Relaxed surfaces of BaSn3S4 (R-3m)

Miller indices refer to the conventional cell with roughly a = 4.2 Å, c = 40.3 Å. A slab's termination, or an adsorbate's site, needn't be the most stable one. Unless it was free, the lattice is the bulk crystal's, which may come from another functional.

A (01-18) slab (4 Ba, 16 S and 12 Sn atoms), relaxed in r2SCAN+rVV10 with the first 16 atoms held:
32
Lattice="4.2103 0 0 0 16.8318 0 0 0 24.9856" pbc="T T F"
S 2.105 1.908 10.876
Sn 0 16.67 10.9
Ba 0 4.194 11.005
Sn 0 12.61 11.005
S 2.105 14.639 10.952
S 2.105 6.479 11.133
Sn 0 8.55 11.109
S 2.105 10.581 11.058
S 0 12.533 13.928
Sn 2.105 14.564 13.876
S 0 16.634 13.853
Ba 2.105 2.087 13.981
S 0 8.474 14.034
Sn 2.105 10.503 13.981
S 0 4.373 14.109
Sn 2.105 6.443 14.086
S 0 3.994 8.019
Ba 2.105 6.367 8.007
Sn 2.105 1.98 8.173
S 0 16.645 8.239
Sn 2.105 14.705 8.271
S 0 8.536 8.428
Sn 2.105 10.642 8.37
S 0 12.584 8.402
S 2.105 10.529 16.584
Sn 0 12.471 16.615
S 2.105 14.577 16.557
S 2.105 6.468 16.746
Sn 0 8.408 16.714
Sn 0 4.301 16.812
S 2.105 2.287 16.967
Ba 0 16.746 16.979

A (01-15) slab (8 Ba, 32 S and 24 Sn atoms), relaxed in r2SCAN+rVV10 with the first 24 atoms held:
64
Lattice="8.4206 0 0 2.1052 15.0232 0 0 0 29.1384" pbc="T T F"
S 2.105 5.383 12.322
S 6.315 5.383 12.322
Sn 4.21 3.358 12.755
Sn 8.421 3.358 12.755
S 2.105 1.378 13.208
S 6.315 1.378 13.208
Sn 2.105 14.423 13.662
Sn 6.315 14.423 13.662
S 4.21 12.444 14.116
S 8.421 12.444 14.116
Sn 2.105 10.464 14.569
Sn 6.315 10.464 14.569
S 4.21 8.439 15.003
S 8.421 8.439 15.003
Ba 2.105 6.174 15.33
Ba 6.315 6.174 15.33
S 4.21 3.908 15.657
S 8.421 3.908 15.657
Sn 2.105 1.883 16.09
Sn 6.315 1.883 16.09
S 2.105 14.926 16.543
S 6.315 14.926 16.543
Sn 4.21 12.948 16.997
Sn 8.421 12.948 16.997
Sn 6.312 13.233 8.288
S 4.445 11.535 8.417
Ba 2.114 9.604 8.547
S 8.2 11.532 8.506
Ba 6.33 9.136 8.574
S 3.99 7.172 9.045
S 8.675 7.165 9.016
Sn 2.117 5.407 9.441
Sn 6.307 4.625 9.711
S 4.452 2.842 10.116
S 8.203 2.813 10.11
Sn 6.32 0.979 10.481
Sn 2.006 0.761 10.574
S 6.134 13.879 10.941
S 2.276 13.943 11.045
Sn 8.386 11.843 11.304
Sn 4.157 11.984 11.288
S 6.405 9.923 11.694
S 1.982 9.963 11.674
Ba 8.428 7.66 11.999
Ba 4.191 7.76 11.997
S 6.405 10.883 17.628
S 2.006 10.986 17.585
Sn 4.36 8.758 18.015
Sn 8.416 9.01 17.961
S 2.241 6.801 18.408
S 6.154 6.772 18.355
S 1.919 2.403 18.724
S 6.48 2.356 18.749
Ba 4.219 4.405 18.799
Ba 8.382 4.712 18.764
Sn 8.429 0.551 19.159
Sn 4.22 0.29 19.28
S 4.436 13.46 19.616
S 8.203 13.512 19.652
Sn 2.13 11.336 20.241
Sn 6.346 11.706 20.15
S 3.96 9.437 20.63
S 8.705 9.441 20.612
Sn 2.131 7.718 20.93

A (0 1 -1 11) slab (8 Ba, 32 S and 24 Sn atoms), relaxed in r2SCAN+rVV10 with the first 24 atoms held:
64
Lattice="8.4206 0 0 2.1052 19.1706 0 0 0 26.2528" pbc="T T F"
S 2.105 6.611 11.303
S 6.315 6.611 11.303
Sn 4.21 8.626 11.567
Sn 8.421 8.626 11.567
S 2.105 10.675 11.865
S 6.315 10.675 11.865
Ba 4.21 12.912 12.347
Ba 8.421 12.912 12.347
S 2.105 15.15 12.828
S 6.315 15.15 12.828
Sn 4.21 17.199 13.126
Sn 8.421 17.199 13.126
S 4.21 0.043 13.391
S 8.421 0.043 13.391
Sn 2.105 2.056 13.653
Sn 6.315 2.056 13.653
S 4.21 4.068 13.916
S 8.421 4.068 13.916
Sn 2.105 6.083 14.18
Sn 6.315 6.083 14.18
S 4.21 8.132 14.478
S 8.421 8.132 14.478
Ba 2.105 10.37 14.96
Ba 6.315 10.37 14.96
Sn 6.182 3.149 8.067
S 8.075 4.875 8.32
S 4.387 4.982 8.32
Sn 6.239 6.843 8.574
Sn 2.075 7.163 8.656
S 3.969 8.979 8.898
S 8.65 9.069 8.897
Sn 2.105 10.847 9.12
Sn 6.344 11.536 9.188
S 8.233 13.353 9.348
S 4.476 13.378 9.406
Ba 2.152 15.366 9.511
Ba 6.359 15.773 9.677
S 4.039 17.722 10.108
S 8.698 17.603 10.217
Sn 8.416 0.226 10.505
Sn 4.072 0.674 10.562
S 6.153 2.634 10.643
S 2.315 2.458 10.79
Sn 4.102 4.485 10.947
Sn 8.267 4.596 10.903
S 8.306 12.75 15.345
S 4.311 12.537 15.505
Sn 6.457 14.53 15.516
Sn 2.068 14.903 15.552
S 3.999 16.865 15.738
S 8.628 16.77 15.784
Sn 2.121 18.635 16.079
Sn 6.281 18.968 16.126
S 6.112 1.641 16.219
S 2.341 1.611 16.323
Sn 4.205 3.508 16.563
Sn 8.417 3.812 16.591
S 1.91 5.629 16.861
S 6.534 5.648 16.864
Ba 4.22 7.486 17.57
Ba 8.439 7.907 17.635
S 2.356 9.883 17.929
S 6.11 9.848 17.962
Sn 4.256 11.573 18.15

A (01-12) slab (6 Ba, 24 S and 18 Sn atoms), relaxed in r2SCAN+rVV10 with the first 20 atoms held:
48
Lattice="8.4206 0 0 0 13.9526 0 0 0 26.6345" pbc="T T F"
Sn 2.105 9.333 11.49
Sn 6.315 9.333 11.49
Sn 0 2.714 11.554
Sn 4.21 2.714 11.554
S 0 7.518 12.404
S 4.21 7.518 12.404
S 2.105 0.851 12.458
S 6.315 0.851 12.458
Sn 2.105 5.706 13.317
Sn 6.315 5.706 13.317
Ba 0 12.682 13.317
Ba 4.21 12.682 13.317
S 0 3.893 14.231
S 4.21 3.893 14.231
S 2.105 10.56 14.176
S 6.315 10.56 14.176
Sn 2.105 2.078 15.144
Sn 6.315 2.078 15.144
Sn 0 8.698 15.081
Sn 4.21 8.698 15.081
Sn 8.335 9.788 8.284
Sn 2.105 3.212 8.393
S 4.026 1.626 8.975
S 6.495 8.153 9.035
S 1.769 8.252 9.011
S 0.18 1.634 9.066
Ba 2.143 13.292 9.638
Ba 6.283 13.581 9.575
Sn 8.371 6.445 9.822
Sn 4.336 6.262 9.983
S 8.319 11.256 10.507
S 4.336 11.352 10.579
S 6.137 4.593 10.742
S 2.222 4.498 10.755
S 6.494 6.819 15.892
S 1.988 6.913 15.879
S 8.295 0.06 16.056
S 4.312 0.156 16.128
Sn 8.295 5.149 16.652
Sn 4.26 4.967 16.812
Ba 2.068 12.072 16.997
Ba 6.348 11.784 17.06
S 2.441 3.159 17.624
S 6.136 3.259 17.599
S 4.03 9.778 17.568
S 0.184 9.786 17.66
Sn 2.105 8.2 18.241
Sn 4.296 1.624 18.35

A (12-38) slab (8 Ba, 32 S and 24 Sn atoms), relaxed in r2SCAN+rVV10 with the first 32 atoms held:
64
Lattice="11.1394 0 0 3.1827 14.2223 0 0 0 25.2342" pbc="T T F"
S 9.548 2.929 10.644
Sn 7.161 4.618 10.62
S 4.774 6.308 10.596
Sn 2.387 7.999 10.573
S 11.139 9.737 10.563
Ba 8.752 11.729 10.62
Sn 0.796 1.238 10.667
S 6.365 13.722 10.677
S 11.935 5.951 11.928
Sn 9.548 7.643 11.905
S 7.161 9.381 11.894
Sn 7.957 0.882 11.998
S 5.57 2.573 11.975
Sn 3.183 4.262 11.951
Ba 4.774 11.373 11.951
S 13.526 13.366 12.009
Sn 5.57 7.287 13.236
S 3.183 9.025 13.225
Sn 3.978 0.525 13.33
S 1.591 2.217 13.306
Sn 10.344 3.906 13.283
S 7.957 5.595 13.259
Ba 11.935 11.017 13.283
S 9.548 13.01 13.34
S 8.752 1.861 14.638
Sn 6.365 3.55 14.614
S 3.978 5.239 14.59
Sn 1.591 6.931 14.567
S 10.344 8.669 14.557
Ba 7.957 10.661 14.614
Sn 11.139 0.169 14.661
S 5.57 12.654 14.672
Ba 5.767 12.806 7.857
S 7.849 10.595 8.022
Sn 10.5 8.61 8.197
S 11.176 0.306 8.256
Sn 8.955 1.804 8.327
S 6.33 3.677 8.345
Sn 4.195 5.257 8.277
S 12.645 7.054 8.25
Sn 6.361 8.883 9.129
S 4.229 10.458 9.093
Ba 12.789 12.104 9.134
Sn 11.246 5.151 9.348
S 9.082 6.78 9.308
Sn 4.898 1.751 9.432
S 2.725 3.395 9.429
S 10.596 14.196 9.463
S 10.801 4.774 15.805
Sn 8.629 6.417 15.802
S 6.113 8.194 15.771
S 4.444 1.389 15.926
Sn 2.281 3.018 15.886
Ba 3.921 10.287 16.1
S 12.48 11.933 16.141
Sn 10.348 13.507 16.105
S 7.197 4.491 16.889
Sn 4.572 6.365 16.907
S 0.881 1.115 16.984
Sn 9.332 2.912 16.957
S 2.351 7.862 16.978
Sn 6.209 13.781 17.037
S 8.86 11.796 17.213
Ba 10.942 9.585 17.377
